Relaxed structures from a DFT study of a Si dangling bond (backed by two Si and one O) near the interface of HfO2/SiO2 on Si(001)

They can include metastable forms and reference structures, such as a clean host or a free molecule. Learned potentials proposed many of the starting structures, and made any amorphous part.

A reaction's end (FH4Hf33O130Si122, net moment 1 μB), relaxed in r2SCAN:
290
Lattice="10.8885 0 0 0 10.8885 0 1.0762 -0.3654 37.9438" pbc="T T T"
O 2.854 2.732 0.125
O 8.317 8.115 0.178
Si 9.462 9.27 0.242
Si 4.035 3.857 0.267
Si 1.592 1.735 0.4
Si 2.004 7.049 0.356
Si 4.102 9.388 0.395
Si 7.512 1.799 0.547
Si 7.2 6.972 0.476
Si 9.183 3.58 0.582
Si 0.242 8.148 1.52
Si 2.826 0.052 1.591
Si 5.675 2.781 1.631
Si 8.485 0.021 1.693
Si 3.03 5.465 1.699
Si 5.632 8.197 1.721
Si 0.101 2.767 1.835
Si 8.308 5.385 1.775
Si 4.271 1.379 2.953
Si 1.561 4.161 3.049
Si 9.784 6.796 2.974
Si 1.528 9.532 2.977
Si 7.033 9.575 3.024
Si 6.926 4.104 3.137
Si 4.341 6.805 3.107
Si 9.783 1.296 3.174
Si 8.402 8.168 4.346
Si 5.628 0.029 4.361
Si 2.927 2.74 4.353
Si 8.347 2.706 4.42
Si 0.213 5.492 4.417
Si 2.909 8.19 4.364
Si 5.643 5.466 4.513
Si 0.254 10.837 4.473
Si 4.283 9.543 5.739
Si 1.604 1.374 5.765
Si 6.977 1.364 5.763
Si 4.248 4.08 5.782
Si 9.732 4.093 5.75
Si 1.563 6.848 5.761
Si 7.055 6.838 5.781
Si 9.73 9.499 5.776
Si 2.947 0.017 7.135
Si 8.355 -0.003 7.096
Si 0.21 2.729 7.109
Si 5.631 2.727 7.121
Si 8.39 5.45 7.137
Si 2.905 5.473 7.111
Si 5.659 8.193 7.115
Si 11.087 8.159 7.145
Si 4.308 1.37 8.506
Si 9.711 1.363 8.455
Si 1.557 4.116 8.468
Si 6.998 4.084 8.473
Si 4.288 6.814 8.467
Si 9.732 6.808 8.518
Si 1.564 9.532 8.476
Si 7.02 9.546 8.49
Si 11.051 -0.019 9.809
Si 8.339 2.705 9.833
Si 2.947 2.779 9.81
Si 5.647 5.452 9.829
Si 2.944 8.184 9.835
Si 5.683 0.015 9.863
Si 11.088 5.441 9.859
Si 8.358 8.179 9.867
Si 1.554 1.381 11.056
Si 4.321 4.103 11.226
Si 9.678 4.083 11.175
Si 1.574 6.823 11.184
Si 6.963 6.823 11.215
Si 4.335 9.528 11.204
Si 7.019 1.355 11.273
Si 9.703 9.54 11.252
Si 2.958 0.098 12.398
Si 11.044 2.646 12.419
Si 2.964 5.505 12.535
Si 8.331 5.468 12.544
Si 5.674 2.74 12.633
Si 5.655 8.175 12.646
Si 11.114 8.182 12.561
Si 8.317 -0.046 12.686
Si 1.537 4.035 13.664
Si 1.661 9.621 13.746
Si 4.273 1.339 13.919
Si 9.771 1.32 13.924
Si 9.706 6.843 13.898
Si 7.023 4.125 13.998
Si 4.084 6.801 14.227
Si 6.984 9.482 14.161
Si 10.918 5.189 14.982
Si 2.613 2.534 15.064
Si 0.545 0.193 15.168
Si 8.727 2.982 15.172
Si 3.287 8.861 15.24
Si 5.108 10.456 15.246
Si 5.873 5.741 15.315
H 3.125 6.2 15.273
Si 8.24 7.857 15.467
O 1.554 1.405 15.6
O 9.859 4.104 15.637
O 7.071 6.762 15.748
F 0.881 5.924 16.123
O 3.037 3.348 16.404
O 8.162 2.232 16.506
H 5.398 0.011 16.64
O 11.18 10.268 16.574
O 5.197 5.343 16.738
O 2.503 8.733 16.702
O 8.908 8.098 16.953
Si 1.267 9.384 17.55
Si 7.873 2.697 18.03
Si 2.581 3.395 17.957
O 6.461 3.484 18.004
O 9.985 5.911 18.029
O 1.058 3.976 18.096
Si 5.325 4.621 18.161
Si 9.781 7.508 18.204
O 11.221 8.247 18.22
O 9.233 3.461 18.512
O 2.676 1.902 18.554
O 3.818 4.218 18.642
Si 10.497 4.5 18.665
O 1.925 10.276 18.727
O 7.523 1.428 18.939
O 5.947 5.574 19.314
Si 2.06 0.787 19.532
O 9.007 7.772 19.637
O 0.565 1.323 19.903
O 6.685 10.052 19.991
O 10.727 4.745 20.236
Si 7.556 0.523 20.262
O 9.148 0.24 20.488
Si 6.39 5.183 20.825
O 2.935 0.608 20.874
Si 10.405 1.044 21.075
O 7.832 4.523 21.095
Si 9.197 8.001 21.236
Hf 6.001 8.793 21.322
O 5.282 4.152 21.45
O 6.386 6.657 21.526
O 7.074 1.215 21.633
O 10.362 8.961 21.617
O 3.255 5.761 21.672
Hf 9.72 4.47 21.843
O 10.035 2.421 21.924
O 4.147 8.233 21.885
O 9.319 6.583 22.079
O 7.857 8.572 22.07
O 2.841 3.152 22.178
Si 3.886 4.368 22.201
O 1.549 7.7 22.16
O 11.085 0.294 22.344
Si 3.014 7.189 22.377
O 5.399 10.278 22.576
Hf 3.14 1.042 22.791
Hf 0.699 9.24 23.137
O 11.295 4.826 23.158
Hf 7.587 6.643 23.343
O 2.594 9.96 23.291
Hf 6.578 0.858 23.526
O 4.899 1.96 23.579
O 1.595 1.823 23.758
O 6.472 5.013 23.825
O 3.842 4.602 23.86
Hf 10.439 1.547 23.969
O 8.409 1.985 24.008
O 8.862 4.873 23.96
O 5.882 7.622 24.046
O 3.349 7.212 24.052
Hf 4.442 9.201 24.13
Hf 1.846 3.837 24.185
Hf 10.433 6.039 24.744
O 11.467 7.833 24.671
O 10.634 10.604 24.736
O 8.736 7.461 24.796
O 6.223 10.157 24.889
Hf 7.504 3.611 25.016
Hf 5.041 5.929 24.988
O 3.717 0.343 25.064
O 10.995 3.083 25.267
O 6.578 1.679 25.542
O 1.381 5.486 25.48
Hf 4.54 2.205 25.719
O 2.717 3.019 25.911
O 5.589 4.017 25.936
Hf 2.161 7.323 26.016
O 3.718 8.78 26.034
O 6.701 6.279 26.326
O 3.763 6.029 26.513
O 8.603 9.774 26.524
O 9.788 5.998 26.617
Hf 6.821 -0.237 26.753
Hf 8.298 7.593 26.788
Hf 10.522 10.424 26.792
O 1.453 0.78 26.85
O 7.995 3.762 26.909
O 1.282 9.126 26.872
Hf 3.02 10.481 26.907
O 9.921 1.456 27.032
Hf 0.937 2.72 27.163
O 4.689 0.901 27.354
O 6.491 8.826 27.555
Hf 6.508 4.921 27.893
O 9.973 7.95 28.022
O 1.949 6.911 28.076
O 7.263 1.138 28.189
O 10.386 3.916 28.207
O 2.235 3.799 28.324
Hf 8.874 2.498 28.377
O 4.9 3.678 28.459
Hf 3.38 5.475 28.496
O 8.02 6.177 28.552
Hf 9.952 5.857 28.754
O 5.224 6.396 28.85
O 2.77 9.727 28.869
O 10.617 10.338 28.874
Hf 0.834 8.516 28.978
Hf 5.593 1.884 29.201
O 0.921 1.871 29.347
O 7.295 3.472 29.403
Hf 5.761 8.336 29.386
O 5.406 10.494 29.661
O 3.723 1.513 29.896
O 11.068 6.939 30.113
Hf 2.352 2.974 30.201
O 9.274 1.884 30.273
O 2.905 5.117 30.383
O 7.376 8.21 30.364
Hf 3.603 10.37 30.522
Hf 10.895 0.494 30.584
O 9.531 4.67 30.739
O 4.401 8.477 30.888
O 0.916 9.366 30.885
O 5.845 2.505 31.236
Hf 7.922 3.247 31.392
O 1.938 0.862 31.603
O 1.048 3.693 31.652
Si 7.705 8.407 31.933
Si 10.57 4.508 31.957
O 3.494 3.382 32.071
O 7.064 4.93 32.069
Hf 11.158 7.87 32.134
O 9.165 7.845 32.196
O 9.875 0.094 32.274
O 2.388 7.215 32.254
O 7.455 9.954 32.307
Si 4.825 2.599 32.509
Hf 2.507 5.188 32.457
O 7.801 1.709 32.625
O 11.228 5.818 32.622
O 3.201 9.839 32.698
O 6.494 7.592 32.751
Si 8.401 0.248 32.916
O 4.253 1.116 32.88
O 4.716 5.946 32.94
Si 2.738 0.477 32.991
Hf 4.049 7.955 32.953
O 9.75 3.595 33.059
Si 6.366 5.939 33.086
O 5.435 3.315 33.841
O 11.188 8.723 33.924
O 1.914 0.779 34.31
O 2.428 5.2 34.419
O 8.253 0.066 34.54
O 7.176 5.836 34.499
Si 9.971 3.441 34.72
O 3.406 7.62 34.811
O 11.497 2.885 35.06
O 8.776 2.513 35.25
O 9.247 7.468 35.232
O 3.476 2.54 35.321
O 9.628 4.915 35.275
Si 1.945 1.96 35.433
Si 5.104 2.797 35.367
Si 2.431 6.456 35.434
Si 10.744 8.14 35.352
Si 7.801 1.243 35.55
O 6.187 1.569 35.517
Si 8.475 6.061 35.462
O 11.812 6.984 35.725
O 5.432 3.808 36.607
O 10.796 9.227 36.59
O 1.851 1.271 36.898
O 2.859 5.886 36.898
O 8.149 0.78 37.049
O 7.853 5.996 36.962
H 5.828 9.594 37.128
H 10.748 3.638 37.199
O 4.096 7.887 37.863

A reaction's end (FH4Hf33O130Si122, net moment 1 μB), relaxed in r2SCAN:
290
Lattice="10.8885 0 0 0 10.8885 0 1.0762 -0.3654 37.9438" pbc="T T T"
O 2.869 2.727 0.134
O 8.335 8.109 0.186
Si 9.477 9.268 0.244
Si 4.049 3.853 0.271
Si 1.605 1.732 0.406
Si 2.022 7.05 0.359
Si 4.123 9.388 0.406
Si 7.215 6.97 0.482
Si 7.528 1.798 0.553
Si 9.201 3.579 0.591
Si 0.261 8.15 1.527
Si 2.844 0.052 1.602
Si 5.693 2.782 1.64
Si 8.504 0.02 1.7
Si 3.048 5.464 1.705
Si 5.652 8.197 1.733
Si 0.119 2.767 1.845
Si 8.326 5.385 1.784
Si 4.292 1.378 2.964
Si 9.805 6.795 2.984
Si 1.55 9.53 2.989
Si 7.056 9.574 3.036
Si 6.947 4.102 3.149
Si 1.583 4.16 3.06
Si 4.362 6.803 3.117
Si 9.803 1.294 3.183
Si 5.652 0.029 4.375
Si 2.952 2.74 4.367
Si 8.37 2.705 4.432
Si 0.236 5.492 4.43
Si 2.934 8.189 4.378
Si 8.427 8.168 4.359
Si 5.667 5.468 4.526
Si 0.279 10.838 4.486
Si 1.631 1.374 5.781
Si 7.004 1.362 5.778
Si 4.275 4.081 5.797
Si 9.757 4.091 5.767
Si 1.591 6.846 5.777
Si 7.082 6.837 5.797
Si 4.309 9.543 5.756
Si 9.758 9.498 5.791
Si 8.386 -0.003 7.113
Si 0.239 2.73 7.128
Si 5.662 2.732 7.136
Si 2.933 5.471 7.131
Si 5.687 8.192 7.133
Si 2.977 0.02 7.154
Si 8.418 5.45 7.158
Si 0.231 8.161 7.161
Si 4.34 1.381 8.522
Si 9.744 1.361 8.475
Si 1.586 4.115 8.494
Si 7.027 4.083 8.499
Si 4.32 6.809 8.488
Si 9.772 6.804 8.536
Si 1.596 9.533 8.497
Si 7.053 9.545 8.506
Si 11.084 -0.017 9.835
Si 2.979 2.782 9.839
Si 5.721 0.029 9.871
Si 8.381 2.71 9.855
Si 5.674 5.447 9.861
Si 11.125 5.443 9.894
Si 2.979 8.184 9.853
Si 8.397 8.172 9.879
Si 1.588 1.383 11.089
Si 9.715 4.082 11.214
Si 1.615 6.829 11.221
Si 7.02 6.811 11.227
Si 4.379 9.539 11.199
Si 7.061 1.361 11.29
Si 4.34 4.105 11.273
Si 9.737 9.531 11.27
Si 2.99 0.081 12.416
Si 11.098 2.663 12.464
Si 2.998 5.527 12.607
Si 8.366 5.455 12.593
Si 5.718 8.192 12.626
Si 11.143 8.176 12.593
Si 8.364 -0.043 12.698
Si 5.706 2.733 12.656
Si 1.569 4.072 13.738
Si 1.7 9.602 13.78
Si 4.318 1.31 13.93
Si 9.823 1.303 13.943
Si 9.765 6.818 13.944
Si 7.03 4.115 14.047
Si 4.303 6.923 14.038
Si 7.037 9.483 14.162
Si 2.679 2.537 15.058
Si 10.945 5.18 15.098
Si 0.614 0.196 15.206
Si 8.735 2.931 15.187
Si 3.334 8.761 15.222
Si 5.133 10.404 15.25
Si 5.885 5.782 15.327
Si 8.281 7.852 15.467
O 1.606 1.428 15.598
O 9.844 4.064 15.651
O 7.106 6.767 15.8
O 3.112 3.331 16.408
O 8.221 2.155 16.531
H 5.4 -0.053 16.653
O 5.095 5.459 16.718
O 2.558 8.616 16.704
O 11.339 10.324 16.666
O 8.996 8.132 16.932
Si 1.388 9.35 17.567
O 6.511 3.602 17.783
O 10.157 5.958 17.928
Si 7.886 2.769 17.994
Si 2.628 3.371 17.95
O 1.109 3.975 18.086
Si 5.331 4.663 18.098
Si 9.854 7.534 18.185
O 11.288 8.297 18.279
O 2.707 1.868 18.538
O 9.248 3.546 18.458
O 3.864 4.187 18.637
Si 10.546 4.535 18.632
O 2.219 10.166 18.762
O 7.455 1.631 19.023
H 3.527 9.373 19.226
O 5.965 5.563 19.279
F 4.346 8.861 19.426
Si 2.157 0.754 19.55
O 9.044 7.74 19.596
O 0.623 1.176 19.854
O 6.7 10.167 19.951
O 10.715 4.795 20.206
Si 7.559 0.614 20.262
O 9.156 0.307 20.398
Si 6.34 5.193 20.813
O 3.017 0.589 20.887
Si 10.427 1.044 21.033
O 7.794 4.559 21.103
Hf 5.862 8.842 21.144
Si 9.134 8.013 21.202
O 5.238 4.145 21.418
O 6.264 6.666 21.503
O 10.277 8.986 21.633
O 7.116 1.253 21.667
O 3.22 5.766 21.676
Hf 9.697 4.493 21.818
O 10.071 2.444 21.85
O 7.737 8.558 21.929
O 9.274 6.604 22.058
O 1.52 7.719 22.136
O 4.127 8.239 22.055
O 2.807 3.144 22.163
Si 3.852 4.361 22.191
O 11.069 0.303 22.323
Si 2.964 7.172 22.419
O 5.379 10.282 22.52
Hf 3.129 1.037 22.835
O 11.267 4.838 23.138
Hf 11.543 9.244 23.131
Hf 7.514 6.654 23.291
O 2.542 9.97 23.298
Hf 6.556 0.849 23.517
O 4.886 1.968 23.573
O 1.569 1.832 23.759
O 6.441 5.011 23.814
Hf 10.416 1.555 23.944
O 3.815 4.586 23.851
O 8.832 4.868 23.921
O 8.398 1.999 23.993
O 3.278 7.163 24.086
O 5.846 7.59 24.103
Hf 4.438 9.166 24.084
Hf 1.812 3.846 24.185
Hf 10.381 6.043 24.724
O 11.42 7.833 24.656
O 10.597 10.616 24.719
O 8.673 7.449 24.765
O 6.195 10.143 24.861
O 3.688 0.365 25.036
Hf 7.487 3.613 25.002
Hf 5.01 5.906 25.002
O 10.964 3.082 25.258
O 6.563 1.667 25.528
O 1.328 5.484 25.477
Hf 4.521 2.206 25.719
O 2.694 3.022 25.905
O 5.569 4.007 25.93
Hf 2.123 7.318 26.006
O 3.678 8.783 25.997
O 6.67 6.26 26.343
O 3.723 6.018 26.519
O 8.573 9.768 26.506
O 9.736 5.995 26.596
Hf 6.789 -0.242 26.734
O 1.427 0.777 26.833
Hf 8.26 7.583 26.767
Hf 10.491 10.422 26.779
O 7.968 3.751 26.902
O 1.248 9.122 26.857
Hf 2.993 10.474 26.878
O 9.9 1.453 27.03
Hf 0.914 2.717 27.156
O 4.669 0.882 27.337
O 6.461 8.821 27.545
Hf 6.486 4.909 27.902
O 9.946 7.942 28.004
O 1.919 6.909 28.075
O 7.24 1.126 28.177
O 10.361 3.915 28.196
O 2.211 3.797 28.323
Hf 8.849 2.492 28.369
O 4.879 3.659 28.455
Hf 3.351 5.477 28.497
O 7.996 6.169 28.559
Hf 9.926 5.858 28.741
O 2.748 9.723 28.844
O 5.199 6.387 28.853
O 10.59 10.334 28.864
Hf 11.694 8.514 28.964
Hf 5.574 1.867 29.202
O 0.904 1.867 29.342
O 7.275 3.462 29.403
Hf 5.743 8.332 29.381
O 5.38 10.487 29.658
O 3.702 1.503 29.891
O 11.036 6.943 30.107
Hf 2.336 2.97 30.199
O 9.255 1.875 30.266
O 2.881 5.112 30.385
O 7.359 8.218 30.361
Hf 3.568 10.358 30.507
Hf 10.876 0.49 30.575
O 9.518 4.659 30.74
O 4.377 8.47 30.878
O 0.912 9.363 30.872
O 5.833 2.491 31.236
Hf 7.909 3.241 31.39
O 1.922 0.859 31.602
O 1.037 3.684 31.656
Si 7.693 8.408 31.93
Si 10.559 4.502 31.956
O 3.488 3.38 32.068
O 7.054 4.923 32.074
Hf 11.148 7.868 32.126
O 9.155 7.848 32.193
O 9.865 0.088 32.27
O 2.376 7.209 32.253
O 7.443 9.953 32.314
Si 4.814 2.593 32.51
Hf 2.496 5.182 32.459
O 7.797 1.708 32.63
O 11.218 5.815 32.615
O 6.484 7.589 32.746
O 3.185 9.835 32.69
Si 8.394 0.245 32.919
O 4.239 1.113 32.887
O 4.709 5.943 32.943
Hf 4.038 7.953 32.946
Si 2.725 0.473 32.988
O 9.746 3.592 33.066
Si 6.359 5.937 33.088
O 5.43 3.308 33.842
O 11.184 8.715 33.92
O 1.909 0.776 34.314
O 2.421 5.199 34.422
O 8.255 0.065 34.544
O 7.174 5.839 34.502
Si 9.971 3.439 34.725
O 3.4 7.622 34.808
O 11.496 2.882 35.069
O 9.246 7.468 35.237
O 3.476 2.537 35.328
O 8.776 2.512 35.259
O 9.626 4.914 35.28
Si 1.945 1.955 35.438
Si 5.104 2.792 35.37
Si 2.43 6.457 35.435
Si 10.744 8.138 35.352
O 6.189 1.565 35.523
Si 8.473 6.061 35.465
Si 7.803 1.24 35.556
O 11.811 6.982 35.731
O 5.437 3.804 36.609
O 10.801 9.226 36.592
O 1.86 1.268 36.907
O 2.868 5.894 36.9
O 7.858 5.997 36.97
O 8.155 0.779 37.056
H 5.851 9.595 37.142
H 10.766 3.641 37.209
O 4.12 7.886 37.871

A reaction's end (FH4Hf33O130Si122, net moment 1 μB), relaxed in r2SCAN:
290
Lattice="10.8885 0 0 0 10.8885 0 1.0762 -0.3654 37.9438" pbc="T T T"
O 2.867 2.737 0.128
O 8.33 8.12 0.181
Si 9.474 9.275 0.243
Si 4.047 3.862 0.268
Si 1.605 1.74 0.403
Si 2.018 7.055 0.358
Si 4.118 9.393 0.398
Si 7.526 1.805 0.55
Si 7.213 6.978 0.48
Si 9.198 3.586 0.586
Si 0.257 8.156 1.522
Si 2.842 0.059 1.595
Si 5.69 2.79 1.634
Si 8.501 0.028 1.696
Si 3.045 5.471 1.702
Si 5.648 8.204 1.726
Si 0.116 2.774 1.839
Si 8.325 5.392 1.779
Si 4.288 1.386 2.958
Si 9.802 6.804 2.979
Si 1.545 9.538 2.979
Si 7.05 9.582 3.029
Si 6.943 4.111 3.141
Si 1.578 4.167 3.053
Si 4.358 6.812 3.111
Si 9.799 1.303 3.177
Si 5.646 0.037 4.367
Si 2.946 2.747 4.359
Si 8.365 2.714 4.424
Si 0.234 5.499 4.423
Si 2.927 8.198 4.368
Si 8.421 8.176 4.351
Si 5.662 5.475 4.517
Si 0.273 10.844 4.475
Si 4.3 9.551 5.745
Si 1.623 1.38 5.77
Si 6.998 1.372 5.769
Si 4.269 4.09 5.788
Si 9.751 4.101 5.756
Si 7.075 6.845 5.786
Si 1.588 6.853 5.769
Si 9.751 9.508 5.78
Si 2.968 0.027 7.143
Si 8.379 0.008 7.102
Si 0.232 2.738 7.112
Si 5.654 2.739 7.127
Si 2.933 5.482 7.125
Si 8.409 5.458 7.145
Si 0.221 8.165 7.146
Si 5.679 8.201 7.118
Si 4.33 1.387 8.512
Si 9.735 1.378 8.462
Si 1.58 4.122 8.475
Si 7.019 4.093 8.488
Si 4.324 6.82 8.485
Si 9.757 6.815 8.522
Si 1.587 9.533 8.479
Si 7.039 9.557 8.489
Si 11.075 -0.012 9.805
Si 8.363 2.72 9.848
Si 2.975 2.796 9.824
Si 2.972 8.193 9.841
Si 5.708 0.032 9.86
Si 11.111 5.446 9.864
Si 5.684 5.458 9.863
Si 8.377 8.185 9.861
Si 1.585 1.379 11.051
Si 9.703 4.102 11.2
Si 1.602 6.822 11.184
Si 7.026 6.831 11.244
Si 4.369 9.546 11.197
Si 9.71 9.554 11.236
Si 7.041 1.368 11.282
Si 4.344 4.116 11.263
Si 2.995 0.112 12.402
Si 11.064 2.633 12.404
Si 11.14 8.207 12.511
Si 2.976 5.521 12.582
Si 8.374 5.473 12.602
Si 5.68 8.18 12.638
Si 8.333 -0.041 12.692
Si 5.704 2.745 12.659
Si 1.557 4.005 13.65
Si 1.681 9.624 13.713
Si 4.302 1.335 13.941
Si 9.79 1.323 13.919
Si 7.038 4.141 14.041
Si 4.239 6.918 14.049
Si 9.952 7.035 14.188
Si 6.984 9.494 14.157
Si 10.997 5.128 15.036
Si 2.629 2.521 15.068
Si 0.56 0.179 15.152
Si 8.747 2.968 15.192
H 10.841 7.796 15.216
Si 3.258 8.776 15.219
Si 5.078 10.406 15.244
Si 5.825 5.757 15.317
Si 8.181 7.88 15.517
O 1.575 1.385 15.588
O 9.898 4.07 15.662
O 7.016 6.776 15.768
F 1.087 5.697 16.172
O 3.015 3.342 16.413
O 8.194 2.199 16.522
H 5.363 -0.061 16.646
O 11.188 10.269 16.562
O 5.092 5.384 16.722
O 2.473 8.67 16.684
O 8.801 8.115 17.028
Si 1.256 9.361 17.533
O 6.454 3.531 17.892
Si 7.85 2.717 18.018
Si 2.565 3.371 17.969
O 9.999 5.917 17.978
O 1.038 3.931 18.146
Si 5.293 4.631 18.13
Si 9.748 7.505 18.211
O 11.179 8.257 18.214
O 2.678 1.873 18.549
O 9.2 3.486 18.52
O 3.808 4.194 18.647
Si 10.479 4.511 18.661
O 1.936 10.246 18.707
O 7.447 1.492 18.966
O 5.934 5.56 19.295
Si 2.058 0.754 19.521
O 8.993 7.725 19.659
O 11.451 1.29 19.891
O 6.665 10.069 19.988
O 10.689 4.795 20.229
Si 7.53 0.544 20.259
O 9.126 0.261 20.447
Si 6.371 5.188 20.813
O 2.926 0.585 20.871
Si 10.389 1.042 21.056
O 7.814 4.534 21.094
Si 9.185 7.992 21.248
Hf 5.988 8.801 21.317
O 5.268 4.157 21.443
O 6.368 6.663 21.512
O 7.069 1.214 21.647
O 10.346 8.964 21.607
O 3.237 5.762 21.668
Hf 9.701 4.471 21.838
O 10.026 2.426 21.899
O 4.135 8.235 21.886
O 9.314 6.586 22.108
O 7.84 8.571 22.07
O 2.833 3.147 22.168
Si 3.871 4.369 22.195
O 1.535 7.704 22.154
O 11.048 0.291 22.337
Si 2.999 7.19 22.374
O 5.382 10.28 22.578
Hf 3.134 1.04 22.783
Hf 0.683 9.242 23.131
O 11.278 4.818 23.153
Hf 7.564 6.639 23.342
O 2.576 9.962 23.29
Hf 6.567 0.853 23.534
O 4.889 1.959 23.581
O 1.582 1.818 23.743
O 6.454 5.009 23.824
O 3.825 4.602 23.854
Hf 10.426 1.546 23.958
O 8.398 1.986 24.006
O 8.845 4.867 23.961
O 3.331 7.211 24.049
O 5.863 7.618 24.046
Hf 4.426 9.199 24.128
Hf 1.832 3.833 24.179
Hf 10.415 6.04 24.734
O 11.449 7.835 24.665
O 10.623 10.608 24.735
O 8.714 7.457 24.794
O 6.209 10.151 24.892
Hf 7.49 3.609 25.015
Hf 5.024 5.925 24.988
O 3.706 0.338 25.062
O 10.987 3.074 25.263
O 6.568 1.675 25.545
O 1.364 5.485 25.471
Hf 4.527 2.201 25.719
O 2.704 3.016 25.905
O 5.573 4.013 25.936
Hf 2.143 7.321 26.012
O 3.703 8.775 26.032
O 6.685 6.275 26.326
O 3.745 6.025 26.511
O 8.591 9.774 26.524
O 9.777 5.999 26.611
Hf 6.808 -0.24 26.756
Hf 8.285 7.59 26.787
Hf 10.51 10.424 26.79
O 1.444 0.778 26.852
O 7.983 3.76 26.908
O 1.269 9.124 26.87
Hf 3.009 10.477 26.905
O 9.912 1.455 27.036
Hf 0.927 2.718 27.16
O 4.678 0.897 27.354
O 6.482 8.821 27.557
Hf 6.497 4.919 27.894
O 9.961 7.949 28.021
O 1.932 6.907 28.072
O 7.253 1.137 28.191
O 10.377 3.916 28.203
O 2.227 3.796 28.322
Hf 8.864 2.498 28.378
O 4.891 3.675 28.462
Hf 3.367 5.476 28.495
O 8.011 6.175 28.551
Hf 9.944 5.858 28.75
O 5.212 6.395 28.849
O 2.761 9.722 28.867
O 10.608 10.337 28.874
Hf 0.823 8.515 28.976
Hf 5.585 1.882 29.203
O 0.914 1.871 29.349
O 7.287 3.473 29.404
Hf 5.754 8.334 29.388
O 5.396 10.489 29.66
O 3.716 1.51 29.898
O 11.057 6.94 30.113
Hf 2.346 2.974 30.201
O 9.266 1.883 30.273
O 2.894 5.117 30.383
O 7.37 8.21 30.367
Hf 3.592 10.366 30.52
Hf 10.888 0.494 30.584
O 9.527 4.668 30.74
O 4.393 8.475 30.889
O 0.913 9.365 30.884
O 5.841 2.502 31.237
Hf 7.917 3.247 31.393
O 1.933 0.861 31.606
O 1.045 3.691 31.655
Si 7.701 8.409 31.936
Si 10.567 4.507 31.957
O 3.493 3.384 32.071
O 7.063 4.931 32.074
Hf 11.155 7.87 32.134
O 9.162 7.848 32.199
O 9.871 0.095 32.276
O 2.385 7.214 32.256
O 7.451 9.956 32.311
Si 4.821 2.599 32.511
Hf 2.504 5.187 32.459
O 7.799 1.711 32.629
O 11.225 5.818 32.621
O 3.198 9.839 32.698
O 6.492 7.593 32.755
Si 8.398 0.25 32.919
O 4.248 1.118 32.884
O 4.715 5.946 32.944
Si 2.734 0.477 32.993
Hf 4.046 7.955 32.954
O 9.749 3.596 33.062
Si 6.365 5.941 33.09
O 5.435 3.315 33.842
O 11.19 8.722 33.924
O 1.915 0.78 34.315
O 2.426 5.203 34.422
O 8.253 0.068 34.544
O 7.178 5.839 34.504
Si 9.973 3.443 34.722
O 3.405 7.623 34.813
O 11.499 2.887 35.063
O 9.25 7.471 35.235
O 3.479 2.544 35.324
O 8.778 2.515 35.254
O 9.63 4.918 35.277
Si 1.948 1.962 35.437
Si 5.106 2.8 35.37
Si 2.433 6.459 35.437
Si 10.747 8.143 35.354
O 6.19 1.571 35.522
Si 8.478 6.064 35.466
Si 7.803 1.245 35.554
O 11.814 6.986 35.73
O 5.438 3.813 36.607
O 10.803 9.232 36.59
O 1.859 1.275 36.904
O 2.867 5.893 36.9
O 7.86 6 36.968
O 8.155 0.784 37.054
H 5.844 9.599 37.131
H 10.763 3.646 37.203
O 4.113 7.891 37.865
